Relaxed structures from a DFT study of these cases:
- a 2-atom W cluster on TiN(111), with a full layer of F in the places of the next N
- a single W adatom on TiN(111), with a full layer of F in the places of the next N
- a 3-atom W cluster on TiN(111), with a full layer of F in the places of the next N
- a 4-atom W cluster on TiN(111), with a full layer of F in the places of the next N
- a 5-atom W cluster on TiN(111), with a full layer of F in the places of the next N
- a 6-atom W cluster on TiN(111), with a full layer of F in the places of the next N

They can include metastable forms and reference structures, such as a clean host or a free molecule. Learned potentials proposed many of the starting structures, and made any amorphous part.

A slab (F12N36O12Ti48W2, net moment 0.4 μB), relaxed in PBEsol with the first 48 atoms held:
110
Lattice="10.3475 0 0 -5.1737 8.9612 0 0 0 27.9" pbc="T T F"
O 1.725 0 2
O 6.898 0 2
O -0.862 1.494 2
O 4.311 1.494 2
O 1.725 2.987 2
O 6.898 2.987 2
O -0.862 4.481 2
O 4.311 4.481 2
O -3.449 5.974 2
O 1.725 5.974 2
O -0.862 7.468 2
O 4.311 7.468 2
Ti 3.449 0 2.95
Ti 8.623 0 2.95
Ti 0.862 1.494 2.95
Ti 6.036 1.494 2.95
Ti -1.725 2.987 2.95
Ti 3.449 2.987 2.95
Ti 0.862 4.481 2.95
Ti 6.036 4.481 2.95
Ti -1.725 5.974 2.95
Ti 3.449 5.974 2.95
Ti -4.312 7.468 2.95
Ti 0.862 7.468 2.95
N 0 0 4.17
N 5.174 0 4.17
N 2.587 1.494 4.17
N 7.761 1.494 4.17
N 0 2.987 4.17
N 5.174 2.987 4.17
N -2.587 4.481 4.17
N 2.587 4.481 4.17
N 0 5.974 4.17
N 5.174 5.974 4.17
N -2.587 7.468 4.17
N 2.587 7.468 4.17
Ti 1.725 0 5.389
Ti 6.898 0 5.389
Ti -0.862 1.494 5.389
Ti 4.311 1.494 5.389
Ti 1.725 2.987 5.389
Ti 6.898 2.987 5.389
Ti -0.862 4.481 5.389
Ti 4.311 4.481 5.389
Ti -3.449 5.974 5.389
Ti 1.725 5.974 5.389
Ti -0.862 7.468 5.389
Ti 4.311 7.468 5.389
N 3.449 0 6.613
N 8.621 0.001 6.613
N 0.862 1.493 6.612
N 6.035 1.494 6.613
N -1.723 2.987 6.613
N 3.449 2.987 6.614
N 0.863 4.481 6.613
N 6.037 4.48 6.613
N -1.723 5.973 6.613
N 3.449 5.974 6.614
N -4.312 7.468 6.611
N 0.861 7.469 6.613
Ti 2.586 1.492 7.849
Ti 7.759 1.497 7.85
Ti 0.003 2.987 7.849
Ti 5.173 2.988 7.85
Ti 0.002 5.974 7.849
Ti 5.173 5.973 7.847
Ti -2.587 7.466 7.847
Ti 2.584 7.468 7.849
Ti 5.172 8.96 7.848
Ti 5.172 0.003 7.85
Ti -2.584 4.479 7.85
Ti 2.588 4.481 7.851
N 1.723 0 9.048
N -3.449 5.976 9.046
N 4.313 7.47 9.048
N 6.896 0.004 9.051
N 4.313 1.493 9.055
N 9.484 1.494 9.052
N 1.724 2.988 9.053
N 6.896 2.986 9.053
N -0.858 4.481 9.053
N 4.311 4.479 9.061
N 1.723 5.973 9.052
N -0.86 7.465 9.051
Ti 0.861 1.492 10.124
Ti 6.043 1.485 10.129
Ti 3.44 2.971 10.117
Ti 8.622 2.987 10.126
Ti 0.851 4.481 10.127
Ti 6.049 4.488 10.115
Ti -1.728 5.974 10.125
Ti 3.449 5.989 10.112
Ti -4.306 7.472 10.122
Ti 0.865 7.468 10.126
Ti -1.727 8.956 10.123
Ti 3.446 8.96 10.124
F 2.577 1.474 11.377
F 7.761 1.492 11.387
F 0 2.987 11.384
F 7.755 4.482 11.389
F -0.002 5.975 11.383
F 5.17 5.969 11.408
F -2.588 7.465 11.385
F 2.592 7.462 11.389
F 0.001 8.959 11.382
F 5.172 8.959 11.381
F 5.164 3.03 11.465
F 2.629 4.501 11.471
W 3.973 4.011 13.441
W 3.241 2.907 14.99

A slab (F12N36O12Ti48W3, net moment 1 μB), relaxed in r2SCAN+rVV10 with the first 48 atoms held:
111
Lattice="10.3475 0 0 -5.1737 8.9612 0 0 0 27.9" pbc="T T F"
O 1.725 0 2
O 6.898 0 2
O -0.862 1.494 2
O 4.311 1.494 2
O 1.725 2.987 2
O 6.898 2.987 2
O -0.862 4.481 2
O 4.311 4.481 2
O -3.449 5.974 2
O 1.725 5.974 2
O -0.862 7.468 2
O 4.311 7.468 2
Ti 3.449 0 2.95
Ti 8.623 0 2.95
Ti 0.862 1.494 2.95
Ti 6.036 1.494 2.95
Ti -1.725 2.987 2.95
Ti 3.449 2.987 2.95
Ti 0.862 4.481 2.95
Ti 6.036 4.481 2.95
Ti -1.725 5.974 2.95
Ti 3.449 5.974 2.95
Ti -4.312 7.468 2.95
Ti 0.862 7.468 2.95
N 0 0 4.17
N 5.174 0 4.17
N 2.587 1.494 4.17
N 7.761 1.494 4.17
N 0 2.987 4.17
N 5.174 2.987 4.17
N -2.587 4.481 4.17
N 2.587 4.481 4.17
N 0 5.974 4.17
N 5.174 5.974 4.17
N -2.587 7.468 4.17
N 2.587 7.468 4.17
Ti 1.725 0 5.389
Ti 6.898 0 5.389
Ti -0.862 1.494 5.389
Ti 4.311 1.494 5.389
Ti 1.725 2.987 5.389
Ti 6.898 2.987 5.389
Ti -0.862 4.481 5.389
Ti 4.311 4.481 5.389
Ti -3.449 5.974 5.389
Ti 1.725 5.974 5.389
Ti -0.862 7.468 5.389
Ti 4.311 7.468 5.389
N 8.622 -0.001 6.636
N 0.862 1.5 6.623
N 6.036 1.488 6.623
N -1.719 2.991 6.624
N 3.449 2.988 6.636
N 0.861 4.479 6.625
N 6.03 4.484 6.623
N -1.724 5.974 6.636
N 3.451 5.974 6.626
N 0.861 7.469 6.625
N 6.03 7.465 6.623
N -1.719 8.958 6.624
Ti 0.015 0.002 7.865
Ti 2.582 1.479 7.866
Ti 7.756 1.508 7.865
Ti 0.003 2.991 7.868
Ti 5.189 2.985 7.865
Ti 2.583 4.488 7.873
Ti 7.75 4.469 7.866
Ti 0.008 5.974 7.872
Ti 5.167 5.974 7.869
Ti -2.597 7.479 7.865
Ti 2.582 7.46 7.872
Ti 0.003 8.956 7.868
N 1.724 0 9.01
N 6.898 2.987 9.01
N 1.724 5.974 8.99
N -0.845 1.525 9.091
N 4.329 1.462 9.092
N 1.71 3.004 9.124
N -0.839 4.478 9.122
N 4.303 4.503 9.124
N 6.863 5.974 9.094
N 4.303 7.446 9.124
N -0.838 7.471 9.122
N 1.71 8.945 9.124
Ti 8.646 0.041 10.145
Ti 3.473 2.947 10.145
Ti -1.767 5.975 10.149
Ti 0.907 1.436 10.175
Ti 6.081 1.552 10.176
Ti 8.55 2.999 10.175
Ti 6.064 4.412 10.176
Ti 0.91 4.567 10.218
Ti 3.352 5.975 10.217
Ti 0.911 7.381 10.218
Ti -4.282 7.536 10.176
Ti -1.797 8.948 10.175
F 0.004 2.995 11.364
F 5.159 5.974 11.374
F 0.003 8.953 11.363
F 10.33 0.015 11.47
F 2.611 1.499 11.468
F 7.785 1.489 11.468
F 5.157 2.972 11.471
F -2.593 4.505 11.47
F -2.593 7.444 11.472
F 2.722 4.252 11.61
F -0.241 5.974 11.587
F 2.721 7.699 11.61
W 2.379 4.812 13.725
W 2.377 7.136 13.723
W 0.463 5.973 13.785

A slab (F12N36O12Ti48W3, net moment 1 μB), relaxed in r2SCAN+rVV10 with the first 48 atoms held:
111
Lattice="10.3475 0 0 -5.1737 8.9612 0 0 0 27.9" pbc="T T F"
O 1.725 0 2
O 6.898 0 2
O -0.862 1.494 2
O 4.311 1.494 2
O 1.725 2.987 2
O 6.898 2.987 2
O -0.862 4.481 2
O 4.311 4.481 2
O -3.449 5.974 2
O 1.725 5.974 2
O -0.862 7.468 2
O 4.311 7.468 2
Ti 3.449 0 2.95
Ti 8.623 0 2.95
Ti 0.862 1.494 2.95
Ti 6.036 1.494 2.95
Ti -1.725 2.987 2.95
Ti 3.449 2.987 2.95
Ti 0.862 4.481 2.95
Ti 6.036 4.481 2.95
Ti -1.725 5.974 2.95
Ti 3.449 5.974 2.95
Ti -4.312 7.468 2.95
Ti 0.862 7.468 2.95
N 0 0 4.17
N 5.174 0 4.17
N 2.587 1.494 4.17
N 7.761 1.494 4.17
N 0 2.987 4.17
N 5.174 2.987 4.17
N -2.587 4.481 4.17
N 2.587 4.481 4.17
N 0 5.974 4.17
N 5.174 5.974 4.17
N -2.587 7.468 4.17
N 2.587 7.468 4.17
Ti 1.725 0 5.389
Ti 6.898 0 5.389
Ti -0.862 1.494 5.389
Ti 4.311 1.494 5.389
Ti 1.725 2.987 5.389
Ti 6.898 2.987 5.389
Ti -0.862 4.481 5.389
Ti 4.311 4.481 5.389
Ti -3.449 5.974 5.389
Ti 1.725 5.974 5.389
Ti -0.862 7.468 5.389
Ti 4.311 7.468 5.389
N 3.451 0.002 6.624
N 0.858 1.501 6.626
N 6.034 1.489 6.62
N -1.716 2.987 6.626
N 3.446 2.99 6.637
N 0.86 4.477 6.632
N 6.037 4.483 6.624
N -1.721 5.973 6.636
N 3.45 5.971 6.625
N 0.859 7.467 6.625
N 6.033 7.464 6.62
N 3.448 8.959 6.635
Ti 5.171 0 7.864
Ti 2.576 1.493 7.875
Ti 7.754 1.503 7.865
Ti 0.003 2.993 7.881
Ti 5.184 2.987 7.863
Ti 2.578 4.488 7.881
Ti 7.765 4.471 7.876
Ti 0.011 5.971 7.879
Ti 5.174 5.972 7.863
Ti -2.592 7.478 7.863
Ti 2.581 7.457 7.87
Ti -5.163 8.96 7.866
N 6.884 2.988 8.995
N 1.723 5.973 9.018
N -3.44 8.95 8.993
N -0.854 1.507 9.109
N 4.325 1.478 9.096
N 4.321 4.496 9.109
N 6.878 5.978 9.096
N 4.315 7.449 9.1
N -0.854 7.486 9.109
N 1.708 8.955 9.1
N 1.7 3.002 9.155
N -0.838 4.468 9.153
Ti 3.376 0.008 10.178
Ti 0.909 1.389 10.168
Ti 6.083 1.553 10.175
Ti 3.478 2.97 10.161
Ti 8.51 2.975 10.169
Ti 6.076 4.421 10.175
Ti 0.905 4.561 10.215
Ti -1.751 5.99 10.162
Ti 3.385 5.992 10.185
Ti 0.907 7.417 10.185
Ti -4.28 7.537 10.175
Ti 3.447 8.957 10.166
F 5.175 0.015 11.36
F 5.189 5.986 11.358
F 2.595 1.524 11.488
F 7.771 1.472 11.475
F -0.11 2.79 11.473
F 5.171 2.967 11.469
F -2.577 4.506 11.473
F -2.595 7.457 11.47
F 2.61 7.514 11.483
F 5.151 8.96 11.477
F 2.935 4.451 11.626
F -0.171 6.208 11.598
W 0.16 3.262 13.626
W 2.166 4.432 13.69
W 0.203 5.5 13.752

A slab (F12N36O12Ti48W3, net moment 0.7 μB), relaxed in r2SCAN+rVV10 with the first 48 atoms held:
111
Lattice="10.3475 0 0 -5.1737 8.9612 0 0 0 27.9" pbc="T T F"
O 1.725 0 2
O 6.898 0 2
O -0.862 1.494 2
O 4.311 1.494 2
O 1.725 2.987 2
O 6.898 2.987 2
O -0.862 4.481 2
O 4.311 4.481 2
O -3.449 5.974 2
O 1.725 5.974 2
O -0.862 7.468 2
O 4.311 7.468 2
Ti 3.449 0 2.95
Ti 8.623 0 2.95
Ti 0.862 1.494 2.95
Ti 6.036 1.494 2.95
Ti -1.725 2.987 2.95
Ti 3.449 2.987 2.95
Ti 0.862 4.481 2.95
Ti 6.036 4.481 2.95
Ti -1.725 5.974 2.95
Ti 3.449 5.974 2.95
Ti -4.312 7.468 2.95
Ti 0.862 7.468 2.95
N 0 0 4.17
N 5.174 0 4.17
N 2.587 1.494 4.17
N 7.761 1.494 4.17
N 0 2.987 4.17
N 5.174 2.987 4.17
N -2.587 4.481 4.17
N 2.587 4.481 4.17
N 0 5.974 4.17
N 5.174 5.974 4.17
N -2.587 7.468 4.17
N 2.587 7.468 4.17
Ti 1.725 0 5.389
Ti 6.898 0 5.389
Ti -0.862 1.494 5.389
Ti 4.311 1.494 5.389
Ti 1.725 2.987 5.389
Ti 6.898 2.987 5.389
Ti -0.862 4.481 5.389
Ti 4.311 4.481 5.389
Ti -3.449 5.974 5.389
Ti 1.725 5.974 5.389
Ti -0.862 7.468 5.389
Ti 4.311 7.468 5.389
N 3.447 0.002 6.625
N 0.867 1.493 6.625
N 6.036 1.494 6.634
N -1.724 2.991 6.624
N 3.447 2.986 6.624
N 0.864 4.481 6.635
N 6.039 4.482 6.625
N -1.726 5.971 6.624
N 3.446 5.979 6.625
N -4.311 7.469 6.635
N 0.865 7.467 6.625
N 3.449 8.959 6.623
Ti -0.006 0.011 7.876
Ti 2.592 1.496 7.87
Ti 7.776 1.494 7.867
Ti -0.003 2.977 7.871
Ti 5.167 3 7.868
Ti -2.587 4.48 7.873
Ti 2.599 4.481 7.876
Ti -0.009 5.983 7.872
Ti 5.166 5.967 7.87
Ti -2.575 7.465 7.873
Ti 2.586 7.473 7.871
Ti -0.006 8.951 7.873
N -0.858 1.488 9.023
N 4.305 4.481 9.023
N -0.862 7.468 9.028
N 1.732 0.012 9.109
N 4.295 1.494 9.098
N 1.741 2.978 9.106
N 6.906 3 9.112
N -0.877 4.479 9.103
N 1.731 5.987 9.109
N 6.904 5.961 9.103
N 4.295 7.478 9.106
N 1.733 8.947 9.097
Ti 6.026 1.474 10.133
Ti 8.654 0.048 10.181
Ti 0.802 1.502 10.182
Ti -1.675 2.937 10.166
Ti 3.474 3.038 10.181
Ti 0.859 4.478 10.174
Ti 5.968 4.501 10.166
Ti 3.489 5.926 10.182
Ti -1.69 6.031 10.179
Ti 0.8 7.468 10.182
Ti 6.034 7.463 10.174
Ti -1.693 8.909 10.182
F 2.596 1.498 11.373
F 7.745 4.454 11.397
F 2.586 7.479 11.373
F 5.201 0.047 11.474
F 0.004 3.008 11.468
F 2.571 4.481 11.457
F 0.007 5.959 11.464
F 5.19 5.988 11.469
F -2.604 7.466 11.462
F -5.165 8.947 11.457
F 7.686 1.558 11.59
F 5.266 2.956 11.589
W 6.682 2.61 13.38
W 7.514 4.03 14.959
W 6.418 2.135 15.577

A slab (F12N36O12Ti48W3, net moment 0.7 μB), relaxed in r2SCAN+rVV10 with the first 48 atoms held:
111
Lattice="10.3475 0 0 -5.1737 8.9612 0 0 0 27.9" pbc="T T F"
O 1.725 0 2
O 6.898 0 2
O -0.862 1.494 2
O 4.311 1.494 2
O 1.725 2.987 2
O 6.898 2.987 2
O -0.862 4.481 2
O 4.311 4.481 2
O -3.449 5.974 2
O 1.725 5.974 2
O -0.862 7.468 2
O 4.311 7.468 2
Ti 3.449 0 2.95
Ti 8.623 0 2.95
Ti 0.862 1.494 2.95
Ti 6.036 1.494 2.95
Ti -1.725 2.987 2.95
Ti 3.449 2.987 2.95
Ti 0.862 4.481 2.95
Ti 6.036 4.481 2.95
Ti -1.725 5.974 2.95
Ti 3.449 5.974 2.95
Ti -4.312 7.468 2.95
Ti 0.862 7.468 2.95
N 0 0 4.17
N 5.174 0 4.17
N 2.587 1.494 4.17
N 7.761 1.494 4.17
N 0 2.987 4.17
N 5.174 2.987 4.17
N -2.587 4.481 4.17
N 2.587 4.481 4.17
N 0 5.974 4.17
N 5.174 5.974 4.17
N -2.587 7.468 4.17
N 2.587 7.468 4.17
Ti 1.725 0 5.389
Ti 6.898 0 5.389
Ti -0.862 1.494 5.389
Ti 4.311 1.494 5.389
Ti 1.725 2.987 5.389
Ti 6.898 2.987 5.389
Ti -0.862 4.481 5.389
Ti 4.311 4.481 5.389
Ti -3.449 5.974 5.389
Ti 1.725 5.974 5.389
Ti -0.862 7.468 5.389
Ti 4.311 7.468 5.389
N 3.453 0.002 6.623
N 8.622 0.001 6.634
N 0.861 1.498 6.624
N 6.034 1.489 6.625
N -1.722 2.987 6.624
N 3.449 2.987 6.635
N 0.862 4.479 6.626
N 6.034 4.483 6.625
N -1.723 5.974 6.634
N 3.453 5.974 6.625
N 0.862 7.471 6.625
N 6.033 7.465 6.624
Ti 0.007 0.004 7.871
Ti 2.581 1.487 7.871
Ti 7.755 1.503 7.873
Ti -0.001 2.99 7.868
Ti 5.183 2.988 7.871
Ti 2.585 4.491 7.878
Ti 7.754 4.474 7.872
Ti 0.011 5.977 7.875
Ti 5.175 5.972 7.87
Ti -2.592 7.478 7.865
Ti 2.584 7.458 7.872
Ti -0.002 8.958 7.874
N 1.732 0.015 9.011
N 6.903 2.978 9.018
N 1.721 5.974 9.027
N 6.886 0.001 9.105
N -0.858 1.51 9.104
N 4.31 1.473 9.108
N 1.711 2.986 9.105
N -0.856 4.471 9.102
N 4.319 4.497 9.114
N 6.882 5.972 9.113
N -0.853 7.48 9.103
N 4.321 7.454 9.108
Ti -4.277 7.548 10.14
Ti 8.622 0.002 10.172
Ti 0.889 1.442 10.179
Ti 6.062 1.546 10.18
Ti 3.45 2.987 10.173
Ti 8.564 2.983 10.18
Ti 6.069 4.398 10.161
Ti 0.892 4.529 10.181
Ti -1.713 5.973 10.156
Ti 3.366 5.977 10.178
Ti 0.895 7.419 10.182
Ti -1.784 8.958 10.183
F -0.004 2.987 11.374
F -0.009 8.958 11.373
F 2.595 1.505 11.458
F 7.77 1.478 11.463
F 5.157 2.992 11.465
F -2.599 4.532 11.489
F 2.599 4.467 11.462
F -0.034 5.975 11.46
F 5.24 5.99 11.485
F 2.603 7.485 11.464
F 5.167 8.936 11.472
F -2.647 7.378 11.601
W 6.539 6.361 13.341
W 7.103 4.949 15.042
W 5.998 6.888 15.474

A slab (F12N36O12Ti48W3), relaxed in r2SCAN+rVV10 with the first 48 atoms held:
111
Lattice="10.3475 0 0 -5.1737 8.9612 0 0 0 27.9" pbc="T T F"
O 1.725 0 2
O 6.898 0 2
O -0.862 1.494 2
O 4.311 1.494 2
O 1.725 2.987 2
O 6.898 2.987 2
O -0.862 4.481 2
O 4.311 4.481 2
O -3.449 5.974 2
O 1.725 5.974 2
O -0.862 7.468 2
O 4.311 7.468 2
Ti 3.449 0 2.95
Ti 8.623 0 2.95
Ti 0.862 1.494 2.95
Ti 6.036 1.494 2.95
Ti -1.725 2.987 2.95
Ti 3.449 2.987 2.95
Ti 0.862 4.481 2.95
Ti 6.036 4.481 2.95
Ti -1.725 5.974 2.95
Ti 3.449 5.974 2.95
Ti -4.312 7.468 2.95
Ti 0.862 7.468 2.95
N 0 0 4.17
N 5.174 0 4.17
N 2.587 1.494 4.17
N 7.761 1.494 4.17
N 0 2.987 4.17
N 5.174 2.987 4.17
N -2.587 4.481 4.17
N 2.587 4.481 4.17
N 0 5.974 4.17
N 5.174 5.974 4.17
N -2.587 7.468 4.17
N 2.587 7.468 4.17
Ti 1.725 0 5.389
Ti 6.898 0 5.389
Ti -0.862 1.494 5.389
Ti 4.311 1.494 5.389
Ti 1.725 2.987 5.389
Ti 6.898 2.987 5.389
Ti -0.862 4.481 5.389
Ti 4.311 4.481 5.389
Ti -3.449 5.974 5.389
Ti 1.725 5.974 5.389
Ti -0.862 7.468 5.389
Ti 4.311 7.468 5.389
N 8.625 0.002 6.622
N 0.862 1.495 6.623
N 6.037 1.496 6.622
N -1.722 2.992 6.62
N 3.446 2.987 6.622
N 0.857 4.481 6.62
N 6.037 4.481 6.623
N -1.722 5.97 6.62
N 3.446 5.975 6.622
N -4.311 7.465 6.622
N 0.862 7.467 6.623
N -1.723 8.959 6.622
Ti 5.178 0.006 7.865
Ti 2.589 1.488 7.866
Ti 7.765 1.502 7.853
Ti 0.008 2.975 7.866
Ti 5.167 2.989 7.865
Ti 2.577 4.481 7.854
Ti 7.746 4.481 7.868
Ti 0.007 5.987 7.867
Ti 5.167 5.973 7.866
Ti -2.582 7.459 7.853
Ti 2.589 7.474 7.864
Ti -5.169 8.956 7.866
N 1.715 0.017 9.081
N 4.312 1.494 9.077
N 9.475 1.494 9.08
N 1.729 2.996 9.079
N 6.904 2.978 9.078
N -0.862 4.481 9.052
N 4.331 4.481 9.081
N -3.444 5.983 9.079
N 1.729 5.965 9.079
N -0.873 7.468 9.079
N 4.312 7.468 9.077
N 1.715 8.945 9.08
Ti 8.611 0.002 10.159
Ti 6.045 1.487 10.16
Ti 0.816 1.575 10.231
Ti -1.711 3.011 10.229
Ti 3.452 2.998 10.16
Ti 0.836 4.481 10.23
Ti 6.131 4.481 10.232
Ti -1.711 5.952 10.23
Ti 3.451 5.964 10.16
Ti 0.816 7.387 10.231
Ti -4.303 7.476 10.16
Ti -1.736 8.959 10.159
F 5.169 0.033 11.395
F 7.671 1.337 11.408
F 2.617 1.483 11.396
F 5.148 2.966 11.397
F 2.768 4.482 11.408
F 5.149 5.995 11.395
F 2.617 7.479 11.398
F -2.677 7.626 11.409
F 5.168 8.929 11.396
W -0.151 3.246 12.527
W -2.289 4.481 12.528
W -0.151 5.716 12.526
F 0.442 2.212 13.981
F 6.867 4.481 13.983
F 0.445 6.752 13.978

A slab (F12N36O12Ti48W3, net moment 1 μB), relaxed in RPBE with the first 48 atoms held:
111
Lattice="10.3475 0 0 -5.1737 8.9612 0 0 0 27.9" pbc="T T F"
O 1.725 0 2
O 6.898 0 2
O -0.862 1.494 2
O 4.311 1.494 2
O 1.725 2.987 2
O 6.898 2.987 2
O -0.862 4.481 2
O 4.311 4.481 2
O -3.449 5.974 2
O 1.725 5.974 2
O -0.862 7.468 2
O 4.311 7.468 2
Ti 3.449 0 2.95
Ti 8.623 0 2.95
Ti 0.862 1.494 2.95
Ti 6.036 1.494 2.95
Ti -1.725 2.987 2.95
Ti 3.449 2.987 2.95
Ti 0.862 4.481 2.95
Ti 6.036 4.481 2.95
Ti -1.725 5.974 2.95
Ti 3.449 5.974 2.95
Ti -4.312 7.468 2.95
Ti 0.862 7.468 2.95
N 0 0 4.17
N 5.174 0 4.17
N 2.587 1.494 4.17
N 7.761 1.494 4.17
N 0 2.987 4.17
N 5.174 2.987 4.17
N -2.587 4.481 4.17
N 2.587 4.481 4.17
N 0 5.974 4.17
N 5.174 5.974 4.17
N -2.587 7.468 4.17
N 2.587 7.468 4.17
Ti 1.725 0 5.389
Ti 6.898 0 5.389
Ti -0.862 1.494 5.389
Ti 4.311 1.494 5.389
Ti 1.725 2.987 5.389
Ti 6.898 2.987 5.389
Ti -0.862 4.481 5.389
Ti 4.311 4.481 5.389
Ti -3.449 5.974 5.389
Ti 1.725 5.974 5.389
Ti -0.862 7.468 5.389
Ti 4.311 7.468 5.389
N 3.453 0 6.659
N 8.623 0 6.669
N 0.86 1.495 6.659
N 6.034 1.493 6.659
N -1.721 2.987 6.659
N 3.449 2.987 6.669
N 0.86 4.478 6.658
N 6.034 4.485 6.658
N -1.724 5.974 6.669
N 3.452 5.974 6.66
N 0.86 7.47 6.658
N 6.034 7.464 6.658
Ti 5.178 0.001 7.922
Ti 2.577 1.485 7.922
Ti 7.751 1.502 7.922
Ti 0.005 2.986 7.922
Ti 5.185 2.993 7.921
Ti 2.577 4.49 7.917
Ti 7.753 4.471 7.918
Ti 0.011 5.974 7.925
Ti 5.174 5.974 7.93
Ti -2.594 7.478 7.918
Ti 2.577 7.459 7.917
Ti -5.163 8.956 7.921
N 1.725 0 9.092
N 6.899 2.987 9.092
N 1.722 5.974 9.096
N 6.884 0.004 9.183
N -0.858 1.502 9.185
N 4.316 1.485 9.185
N 1.711 2.983 9.183
N -0.843 4.472 9.189
N 4.311 4.498 9.194
N 6.882 5.974 9.181
N -0.843 7.477 9.189
N 4.311 7.451 9.194
Ti 8.619 0.01 10.267
Ti 0.898 1.436 10.278
Ti 6.072 1.552 10.278
Ti 3.445 2.978 10.267
Ti 8.553 2.996 10.278
Ti 6.079 4.421 10.278
Ti 0.9 4.53 10.283
Ti -1.735 5.974 10.271
Ti 3.389 5.974 10.276
Ti 0.901 7.418 10.283
Ti -4.269 7.527 10.278
Ti -1.794 8.953 10.278
F 5.178 0.002 11.522
F 0.004 2.986 11.522
F 5.155 5.974 11.54
F 2.601 1.51 11.63
F 7.775 1.477 11.629
F 5.143 2.997 11.634
F -2.578 4.498 11.626
F -0.022 5.975 11.608
F -2.578 7.451 11.625
F 5.143 8.952 11.634
F 2.623 4.39 11.826
F 2.622 7.558 11.827
W 2.971 4.805 14.103
W 2.969 7.141 14.102
W 1.536 5.971 15.431

A slab (F12N36O12Ti48W3, net moment 1.1 μB), relaxed in PBEsol with the first 48 atoms held:
111
Lattice="10.3475 0 0 -5.1737 8.9612 0 0 0 27.9" pbc="T T F"
O 1.725 0 2
O 6.898 0 2
O -0.862 1.494 2
O 4.311 1.494 2
O 1.725 2.987 2
O 6.898 2.987 2
O -0.862 4.481 2
O 4.311 4.481 2
O -3.449 5.974 2
O 1.725 5.974 2
O -0.862 7.468 2
O 4.311 7.468 2
Ti 3.449 0 2.95
Ti 8.623 0 2.95
Ti 0.862 1.494 2.95
Ti 6.036 1.494 2.95
Ti -1.725 2.987 2.95
Ti 3.449 2.987 2.95
Ti 0.862 4.481 2.95
Ti 6.036 4.481 2.95
Ti -1.725 5.974 2.95
Ti 3.449 5.974 2.95
Ti -4.312 7.468 2.95
Ti 0.862 7.468 2.95
N 0 0 4.17
N 5.174 0 4.17
N 2.587 1.494 4.17
N 7.761 1.494 4.17
N 0 2.987 4.17
N 5.174 2.987 4.17
N -2.587 4.481 4.17
N 2.587 4.481 4.17
N 0 5.974 4.17
N 5.174 5.974 4.17
N -2.587 7.468 4.17
N 2.587 7.468 4.17
Ti 1.725 0 5.389
Ti 6.898 0 5.389
Ti -0.862 1.494 5.389
Ti 4.311 1.494 5.389
Ti 1.725 2.987 5.389
Ti 6.898 2.987 5.389
Ti -0.862 4.481 5.389
Ti 4.311 4.481 5.389
Ti -3.449 5.974 5.389
Ti 1.725 5.974 5.389
Ti -0.862 7.468 5.389
Ti 4.311 7.468 5.389
N 3.452 -0.001 6.612
N 0.862 1.496 6.612
N 6.035 1.492 6.612
N -1.722 2.988 6.612
N 3.447 2.99 6.619
N 0.863 4.481 6.615
N 6.034 4.482 6.612
N -1.721 5.974 6.619
N 3.448 5.974 6.616
N 0.863 7.467 6.615
N 6.034 7.466 6.612
N 3.447 8.958 6.619
Ti 5.175 -0.001 7.845
Ti 2.583 1.489 7.846
Ti 7.756 1.498 7.845
Ti 0.002 2.988 7.844
Ti 5.18 2.99 7.846
Ti 7.758 4.475 7.846
Ti 5.173 5.974 7.845
Ti -2.589 7.473 7.847
Ti -5.168 8.959 7.846
Ti 2.58 4.491 7.862
Ti 0.014 5.974 7.86
Ti 2.58 7.457 7.861
N 1.724 0 9.027
N -0.851 1.513 9.047
N 4.323 1.475 9.046
N 6.898 2.987 9.027
N 6.877 5.974 9.047
N 1.721 2.997 9.07
N -0.852 4.482 9.068
N 4.305 4.489 9.07
N 1.725 5.974 9.062
N -0.851 7.467 9.069
N 4.305 7.46 9.069
N 1.721 8.952 9.07
Ti 8.644 0.039 10.111
Ti 0.882 1.474 10.122
Ti 6.055 1.513 10.123
Ti 3.471 2.948 10.111
Ti 8.595 2.994 10.122
Ti 0.859 4.485 10.135
Ti 6.046 4.456 10.123
Ti -1.765 5.974 10.112
Ti 3.449 5.976 10.133
Ti -4.303 7.493 10.123
Ti 0.861 7.464 10.136
Ti -1.752 8.957 10.122
F 0 0.01 11.405
F 5.168 0.007 11.376
F 2.597 1.489 11.407
F 7.77 1.499 11.406
F -0.006 2.98 11.376
F 5.174 2.978 11.405
F 7.753 4.488 11.407
F 5.175 5.974 11.386
F -2.594 7.461 11.406
F 2.695 4.312 11.543
F -0.176 5.974 11.516
F 2.695 7.636 11.543
W 2.34 4.822 13.7
W 2.34 7.128 13.702
W 0.425 5.976 13.768
